Relaxed structures from a DFT study of B on C's site at the Frank partial of interstitial type in C (Fd-3m)

They can include metastable forms and reference structures, such as a clean host or a free molecule. Learned potentials proposed many of the starting structures, and made any amorphous part.

The defect in the dipole's cell (BC623, charge -1), relaxed in r2SCAN:
624
Lattice="13.1884 -13.3421 0.0001 13.2961 13.3421 0.0001 0 0 10.0687" pbc="T T T"
C 16.674 -8.151 0.004
C 16.701 -6.623 0.029
C 12.284 -6.46 0.007
C 9.329 -6.072 0.001
C 13.76 -5.958 0.022
C 9.311 -4.507 0.027
C 13.771 -4.418 0.05
C 10.79 -3.916 0.046
C 15.317 3.923 0.045
C 12.337 4.425 0.049
C 16.797 4.515 0.026
C 12.344 5.968 0.017
C 16.782 6.082 0
C 13.825 6.468 0.006
C 9.405 6.63 0.032
C 9.432 8.159 0.005
C 18.183 -6.249 0.052
C 18.209 -4.685 0.069
C 19.684 -4.318 0.072
C 15.266 -3.949 0.067
C 19.737 -2.736 0.091
C 15.287 -2.384 0.098
C 10.781 -2.346 0.079
C 7.779 -1.946 0.082
C 16.789 -1.917 0.127
C 12.289 -1.816 0.087
C 12.301 -0.25 0.114
C 13.806 0.255 0.113
C 13.818 1.821 0.086
C 9.318 1.926 0.128
C 18.326 1.953 0.083
C 10.82 2.392 0.098
C 15.326 2.353 0.078
C 6.369 2.745 0.092
C 10.84 3.958 0.068
C 6.422 4.327 0.072
C 7.897 4.694 0.07
C 7.921 6.259 0.052
C 16.78 -0.3 0.192
C 9.326 0.308 0.192
C 7.851 -0.161 0.296
C 18.255 0.17 0.295
C 5.331 -0.902 1.007
C 20.774 0.911 1.007
C 23.573 -1.249 1.142
C 3.877 -0.722 1.072
C 22.239 -0.704 1.094
C 3.867 0.714 1.094
C 22.228 0.732 1.072
C 2.533 1.26 1.143
C 12.997 -12.576 1.157
C 15.849 -10.583 1.204
C 11.586 -10.528 1.189
C 13.008 -10.006 1.204
C 8.635 -8.698 1.218
C 13.014 -8.492 1.233
C 10.091 -8.068 1.23
C 14.475 -8.01 1.248
C 7.134 -6.306 1.241
C 7.115 -4.75 1.244
C 4.12 -3.137 1.189
C 21.95 -3.107 1.224
C 23.445 -2.746 1.203
C 5.549 -2.391 1.182
C 24.912 1.278 1.151
C 20.557 2.399 1.182
C 4.156 3.116 1.224
C 21.986 3.146 1.19
C 18.992 4.759 1.244
C 18.973 6.315 1.241
C 16.016 8.076 1.23
C 13.091 8.5 1.234
C 17.472 8.707 1.218
C 13.098 10.015 1.204
C 14.519 10.537 1.189
C 14.49 12.073 1.151
C 13.109 12.586 1.157
C 17.394 -8.724 1.26
C 18.908 -6.847 1.31
C 10.072 -6.537 1.255
C 14.492 -6.488 1.275
C 15.976 -6.055 1.293
C 11.542 -5.963 1.271
C 20.409 -4.93 1.309
C 15.999 -4.504 1.32
C 11.537 -4.416 1.298
C 17.488 -4.088 1.338
C 8.565 -4.037 1.289
C 13.029 -3.894 1.313
C 8.533 -2.419 1.331
C 13.036 -2.339 1.341
C 10.033 -1.831 1.348
C 16.073 1.839 1.348
C 13.073 2.343 1.338
C 17.573 2.427 1.331
C 13.079 3.893 1.311
C 17.542 4.045 1.289
C 8.618 4.097 1.338
C 14.572 4.423 1.297
C 10.108 4.514 1.321
C 5.695 4.939 1.309
C 14.573 5.973 1.269
C 10.131 6.064 1.296
C 11.623 6.491 1.271
C 16.038 6.545 1.252
C 7.19 6.856 1.311
C 11.631 8.018 1.25
C 8.713 8.732 1.262
C 17.524 -2.494 1.376
C 19.021 -2.089 1.422
C 14.545 -1.841 1.358
C 14.55 -0.269 1.382
C 10.06 -0.234 1.413
C 16.047 0.241 1.413
C 11.557 0.276 1.382
C 11.562 1.849 1.358
C 7.085 2.098 1.423
C 8.582 2.503 1.376
C 18.985 -0.428 1.666
C 7.12 0.437 1.666
C 5.732 -0.067 2.156
C 20.374 0.076 2.156
C 21.47 -1.039 2.342
C 4.636 1.048 2.342
C 13.672 -12.063 2.419
C 3.355 -2.73 2.434
C 3.25 -1.243 2.362
C 1.861 -0.752 2.396
C 24.251 -0.746 2.404
C 1.855 0.757 2.404
C 24.245 0.763 2.396
C 22.856 1.252 2.362
C 22.751 2.739 2.435
C 12.434 12.074 2.419
C 13.712 -10.525 2.456
C 10.865 -10.033 2.454
C 15.155 -10.045 2.469
C 10.837 -8.529 2.483
C 15.192 -8.545 2.501
C 16.675 -8.151 2.521
C 12.286 -7.986 2.497
C 7.867 -6.742 2.499
C 16.702 -6.622 2.547
C 12.284 -6.46 2.524
C 9.329 -6.072 2.518
C 13.76 -5.958 2.539
C 9.311 -4.507 2.544
C 6.379 -4.321 2.49
C 6.321 -2.763 2.477
C 21.243 -2.511 2.477
C 4.863 2.52 2.477
C 19.785 2.771 2.478
C 19.727 4.329 2.491
C 16.795 4.515 2.544
C 21.187 5.063 2.485
C 12.366 5.954 2.51
C 16.779 6.081 2.518
C 13.825 6.463 2.514
C 18.239 6.75 2.499
C 13.818 7.993 2.498
C 9.432 8.158 2.523
C 18.215 8.287 2.484
C 15.267 8.537 2.483
C 10.915 8.564 2.504
C 15.241 10.042 2.454
C 10.947 10.059 2.464
C 12.394 10.536 2.456
C 18.183 -6.249 2.569
C 18.209 -4.685 2.587
C 13.771 -4.418 2.567
C 19.684 -4.317 2.589
C 10.79 -3.916 2.563
C 15.266 -3.949 2.584
C 19.737 -2.736 2.608
C 15.287 -2.384 2.615
C 10.781 -2.346 2.596
C 7.779 -1.946 2.599
C 16.788 -1.917 2.645
C 12.289 -1.816 2.605
C 12.301 -0.249 2.631
C 13.806 0.257 2.631
C 13.818 1.824 2.604
C 9.317 1.925 2.645
C 18.326 1.953 2.6
C 10.819 2.394 2.615
C 15.326 2.354 2.596
C 6.368 2.744 2.609
C 15.316 3.924 2.563
C 10.841 3.96 2.585
C 6.421 4.326 2.589
C 12.343 4.425 2.556
C 7.894 4.693 2.587
C 7.915 6.26 2.564
C 9.393 6.627 2.551
C 16.78 -0.299 2.709
C 9.326 0.308 2.709
C 7.851 -0.162 2.813
C 18.255 0.17 2.812
C 5.331 -0.903 3.524
C 20.774 0.911 3.524
C 3.877 -0.723 3.589
C 22.239 -0.704 3.611
C 3.867 0.713 3.611
C 22.229 0.732 3.59
C 12.997 -12.575 3.674
C 15.849 -10.583 3.722
C 11.586 -10.528 3.706
C 13.008 -10.006 3.721
C 8.635 -8.698 3.735
C 13.014 -8.492 3.75
C 10.091 -8.068 3.748
C 4.12 -3.137 3.707
C 21.95 -3.107 3.741
C 23.445 -2.748 3.722
C 5.548 -2.391 3.699
C 23.573 -1.25 3.66
C 2.533 1.26 3.66
C 24.912 1.279 3.668
C 20.557 2.399 3.699
C 4.156 3.116 3.741
C 21.986 3.146 3.707
C 16.013 8.076 3.748
C 13.087 8.51 3.749
C 17.471 8.707 3.735
C 13.104 10.02 3.72
C 14.521 10.542 3.706
C 14.492 12.075 3.668
C 13.109 12.586 3.674
C 17.394 -8.724 3.778
C 14.475 -8.01 3.765
C 18.91 -6.847 3.829
C 10.072 -6.537 3.772
C 14.492 -6.488 3.793
C 7.134 -6.306 3.758
C 15.976 -6.055 3.81
C 11.542 -5.963 3.788
C 20.409 -4.93 3.826
C 7.115 -4.75 3.761
C 15.999 -4.504 3.837
C 11.537 -4.416 3.816
C 8.565 -4.037 3.806
C 13.029 -3.894 3.831
C 8.533 -2.419 3.848
C 17.573 2.427 3.848
C 13.077 3.904 3.831
C 17.541 4.045 3.806
C 14.569 4.425 3.816
C 10.094 4.514 3.837
C 18.992 4.759 3.761
C 5.696 4.939 3.827
C 14.562 5.972 3.788
C 10.09 6.056 3.812
C 18.973 6.315 3.758
B 11.614 6.492 3.793
C 16.033 6.544 3.772
C 7.192 6.857 3.829
C 11.63 8.054 3.762
C 8.713 8.732 3.777
C 17.488 -4.088 3.855
C 17.524 -2.494 3.893
C 13.036 -2.339 3.858
C 19.021 -2.089 3.939
C 10.033 -1.831 3.865
C 14.544 -1.841 3.875
C 14.55 -0.269 3.899
C 10.06 -0.233 3.93
C 16.047 0.241 3.93
C 11.557 0.277 3.899
C 16.073 1.839 3.865
C 11.562 1.851 3.875
C 7.083 2.094 3.94
C 13.071 2.349 3.858
C 8.578 2.499 3.893
C 8.615 4.087 3.855
C 18.985 -0.428 4.183
C 7.119 0.435 4.184
C 5.732 -0.068 4.674
C 20.374 0.076 4.673
C 13.672 -12.063 4.936
C 3.25 -1.243 4.879
C 21.47 -1.039 4.86
C 1.861 -0.752 4.914
C 24.251 -0.746 4.921
C 1.855 0.757 4.921
C 24.245 0.763 4.914
C 4.636 1.047 4.86
C 22.856 1.252 4.879
C 12.434 12.074 4.936
C 13.712 -10.525 4.974
C 10.865 -10.033 4.971
C 15.155 -10.045 4.987
C 10.837 -8.529 5
C 15.192 -8.545 5.018
C 16.675 -8.151 5.039
C 12.286 -7.986 5.014
C 7.867 -6.742 5.016
C 12.284 -6.46 5.041
C 9.329 -6.072 5.035
C 6.379 -4.321 5.007
C 6.321 -2.763 4.995
C 3.355 -2.73 4.952
C 21.242 -2.511 4.994
C 4.863 2.52 4.994
C 22.751 2.739 4.952
C 19.785 2.771 4.995
C 19.727 4.329 5.008
C 21.187 5.063 5.002
C 16.779 6.081 5.036
C 18.239 6.75 5.016
C 13.817 7.992 5.013
C 9.432 8.158 5.037
C 18.215 8.287 5.001
C 15.267 8.536 5
C 10.915 8.563 5.014
C 15.241 10.042 4.971
C 10.947 10.059 4.992
C 12.394 10.536 4.974
C 16.702 -6.623 5.064
C 18.183 -6.249 5.087
C 13.76 -5.958 5.057
C 18.209 -4.685 5.104
C 9.311 -4.507 5.061
C 13.771 -4.418 5.084
C 19.684 -4.318 5.106
C 10.79 -3.916 5.08
C 15.266 -3.949 5.101
C 19.737 -2.736 5.126
C 15.287 -2.384 5.132
C 10.781 -2.346 5.113
C 7.779 -1.946 5.117
C 12.289 -1.816 5.122
C 12.301 -0.249 5.148
C 13.806 0.257 5.148
C 13.818 1.824 5.122
C 18.326 1.953 5.117
C 10.819 2.394 5.133
C 15.326 2.354 5.114
C 6.368 2.744 5.126
C 15.316 3.924 5.08
C 10.841 3.959 5.101
C 6.421 4.325 5.107
C 12.343 4.424 5.095
C 16.795 4.515 5.061
C 7.895 4.692 5.105
C 12.365 5.951 5.086
C 7.915 6.26 5.092
C 13.825 6.462 5.051
C 9.393 6.627 5.061
C 16.788 -1.917 5.162
C 16.78 -0.299 5.226
C 9.326 0.308 5.227
C 9.317 1.925 5.162
C 7.851 -0.161 5.33
C 18.255 0.17 5.329
C 5.331 -0.903 6.042
C 20.774 0.911 6.042
C 3.877 -0.723 6.107
C 22.239 -0.704 6.129
C 3.867 0.713 6.129
C 22.229 0.732 6.107
C 12.997 -12.576 6.191
C 15.849 -10.583 6.239
C 11.586 -10.528 6.223
C 13.008 -10.006 6.238
C 4.12 -3.137 6.224
C 23.445 -2.746 6.241
C 5.549 -2.391 6.216
C 23.573 -1.249 6.179
C 2.533 1.26 6.178
C 24.912 1.278 6.185
C 20.557 2.399 6.216
C 21.986 3.146 6.224
C 13.097 10.015 6.237
C 14.519 10.537 6.223
C 14.49 12.073 6.185
C 13.109 12.586 6.191
C 8.635 -8.698 6.252
C 17.394 -8.724 6.295
C 13.014 -8.492 6.267
C 10.091 -8.068 6.265
C 14.475 -8.01 6.282
C 18.908 -6.847 6.348
C 10.072 -6.537 6.289
C 14.492 -6.488 6.31
C 7.134 -6.306 6.275
C 15.976 -6.055 6.328
C 11.542 -5.963 6.305
C 20.409 -4.93 6.344
C 7.115 -4.75 6.278
C 11.537 -4.416 6.333
C 8.565 -4.037 6.323
C 13.029 -3.894 6.348
C 21.949 -3.107 6.259
C 4.156 3.116 6.259
C 17.542 4.045 6.324
C 14.572 4.423 6.335
C 18.992 4.759 6.279
C 5.695 4.939 6.344
C 14.573 5.973 6.307
C 10.13 6.064 6.325
C 18.973 6.315 6.275
C 11.623 6.49 6.315
C 16.039 6.545 6.293
C 7.19 6.856 6.347
C 11.631 8.017 6.279
C 16.016 8.076 6.265
C 13.091 8.499 6.265
C 8.713 8.732 6.293
C 17.472 8.707 6.252
C 15.999 -4.504 6.354
C 17.488 -4.088 6.372
C 17.524 -2.494 6.41
C 8.533 -2.419 6.365
C 13.036 -2.339 6.375
C 10.033 -1.831 6.382
C 14.544 -1.841 6.392
C 14.55 -0.269 6.416
C 10.06 -0.233 6.447
C 16.047 0.241 6.447
C 11.557 0.276 6.417
C 11.562 1.849 6.392
C 16.073 1.839 6.382
C 13.073 2.343 6.379
C 17.573 2.427 6.366
C 8.582 2.503 6.41
C 13.079 3.893 6.35
C 8.618 4.097 6.372
C 10.108 4.514 6.353
C 19.021 -2.089 6.456
C 7.085 2.098 6.457
C 18.985 -0.428 6.7
C 7.12 0.437 6.701
C 5.733 -0.067 7.19
C 20.373 0.076 7.191
C 3.25 -1.243 7.396
C 21.469 -1.039 7.377
C 1.86 -0.753 7.431
C 24.251 -0.746 7.439
C 1.854 0.756 7.438
C 24.246 0.763 7.431
C 4.636 1.048 7.377
C 22.856 1.252 7.397
C 13.672 -12.064 7.453
C 13.712 -10.525 7.491
C 10.865 -10.033 7.488
C 15.155 -10.045 7.504
C 10.837 -8.529 7.517
C 15.192 -8.545 7.535
C 12.286 -7.986 7.531
C 7.868 -6.742 7.533
C 6.379 -4.321 7.525
C 6.321 -2.763 7.512
C 3.355 -2.73 7.469
C 21.242 -2.511 7.511
C 4.863 2.52 7.511
C 22.751 2.739 7.469
C 19.785 2.771 7.512
C 19.728 4.329 7.525
C 21.187 5.063 7.519
C 18.241 6.75 7.534
C 13.82 7.994 7.531
C 18.216 8.288 7.519
C 15.269 8.537 7.517
C 10.915 8.553 7.533
C 15.241 10.041 7.488
C 10.95 10.054 7.503
C 12.394 10.534 7.49
C 12.434 12.073 7.453
C 16.674 -8.151 7.556
C 16.701 -6.623 7.582
C 12.284 -6.46 7.558
C 18.183 -6.249 7.604
C 9.329 -6.072 7.553
C 13.76 -5.958 7.574
C 18.209 -4.685 7.621
C 9.311 -4.507 7.578
C 13.771 -4.418 7.601
C 19.684 -4.318 7.623
C 10.79 -3.916 7.597
C 15.266 -3.949 7.618
C 19.737 -2.736 7.643
C 15.287 -2.384 7.649
C 10.781 -2.346 7.63
C 7.779 -1.946 7.633
C 12.289 -1.816 7.639
C 13.818 1.821 7.64
C 18.326 1.953 7.634
C 10.82 2.392 7.65
C 15.326 2.353 7.631
C 6.369 2.745 7.643
C 15.317 3.924 7.598
C 10.84 3.957 7.618
C 6.422 4.327 7.624
C 12.337 4.425 7.602
C 16.797 4.515 7.579
C 7.897 4.694 7.621
C 12.344 5.968 7.579
C 16.782 6.082 7.554
C 7.921 6.258 7.604
C 13.825 6.468 7.559
C 9.405 6.63 7.58
C 9.432 8.159 7.555
C 16.789 -1.917 7.679
C 12.301 -0.25 7.666
C 16.78 -0.3 7.743
C 9.326 0.308 7.744
C 13.806 0.256 7.666
C 9.318 1.926 7.679
C 7.851 -0.16 7.848
C 18.255 0.17 7.846
C 5.331 -0.902 8.558
C 3.877 -0.723 8.624
C 22.239 -0.705 8.646
C 3.867 0.714 8.646
C 22.229 0.731 8.624
C 20.775 0.911 8.559
C 12.997 -12.576 8.708
C 11.587 -10.528 8.741
C 4.12 -3.137 8.741
C 5.549 -2.391 8.733
C 23.573 -1.251 8.695
C 2.533 1.26 8.695
C 24.912 1.279 8.702
C 20.557 2.399 8.734
C 21.986 3.146 8.741
C 14.519 10.537 8.74
C 14.49 12.073 8.702
C 13.109 12.585 8.708
C 15.849 -10.583 8.756
C 13.008 -10.006 8.755
C 8.635 -8.698 8.769
C 17.394 -8.724 8.812
C 13.014 -8.492 8.784
C 10.091 -8.068 8.782
C 14.475 -8.01 8.799
C 10.072 -6.537 8.807
C 14.492 -6.488 8.827
C 7.135 -6.306 8.792
C 15.976 -6.055 8.845
C 11.542 -5.963 8.822
C 7.115 -4.75 8.795
C 11.537 -4.417 8.85
C 8.565 -4.037 8.84
C 21.95 -3.108 8.775
C 23.446 -2.751 8.756
C 4.156 3.116 8.776
C 17.542 4.045 8.841
C 18.993 4.759 8.796
C 14.565 5.972 8.822
C 10.13 6.064 8.845
C 18.975 6.315 8.792
C 11.617 6.495 8.827
C 16.037 6.545 8.807
C 11.631 8.019 8.799
C 16.016 8.077 8.782
C 13.092 8.5 8.784
C 8.713 8.732 8.812
C 17.472 8.707 8.769
C 13.097 10.015 8.755
C 18.911 -6.848 8.863
C 20.41 -4.93 8.861
C 15.999 -4.504 8.871
C 17.488 -4.088 8.889
C 13.029 -3.894 8.865
C 17.524 -2.494 8.927
C 8.534 -2.419 8.882
C 13.036 -2.339 8.893
C 10.033 -1.831 8.899
C 14.545 -1.842 8.909
C 14.55 -0.27 8.933
C 11.557 0.276 8.934
C 11.562 1.849 8.909
C 16.073 1.838 8.899
C 13.072 2.345 8.893
C 17.573 2.426 8.883
C 8.583 2.503 8.928
C 13.077 3.901 8.865
C 8.618 4.097 8.889
C 14.571 4.424 8.85
C 10.108 4.513 8.872
C 5.696 4.939 8.861
C 7.195 6.856 8.863
C 19.021 -2.089 8.973
C 10.06 -0.233 8.964
C 16.047 0.24 8.964
C 7.085 2.098 8.974
C 18.985 -0.428 9.217
C 7.121 0.437 9.218
C 5.733 -0.067 9.707
C 20.373 0.076 9.707
C 3.25 -1.243 9.913
C 21.469 -1.039 9.894
C 1.86 -0.753 9.948
C 24.245 0.763 9.948
C 4.636 1.048 9.894
C 22.856 1.252 9.913
C 13.672 -12.064 9.97
C 13.712 -10.525 10.008
C 10.865 -10.033 10.005
C 15.155 -10.045 10.021
C 10.837 -8.529 10.034
C 12.286 -7.986 10.049
C 6.379 -4.321 10.042
C 6.321 -2.762 10.029
C 3.355 -2.73 9.986
C 21.242 -2.512 10.028
C 24.251 -0.746 9.955
C 1.855 0.757 9.955
C 4.863 2.52 10.028
C 22.751 2.739 9.986
C 19.785 2.771 10.029
C 19.728 4.329 10.042
C 21.187 5.063 10.036
C 18.241 6.75 10.05
C 13.82 7.994 10.049
C 18.216 8.288 10.036
C 15.269 8.537 10.034
C 15.241 10.041 10.005
C 10.95 10.054 10.021
C 12.394 10.534 10.008
C 12.434 12.073 9.971
C 15.192 -8.545 10.052
C 7.868 -6.742 10.051
C 10.915 8.553 10.054
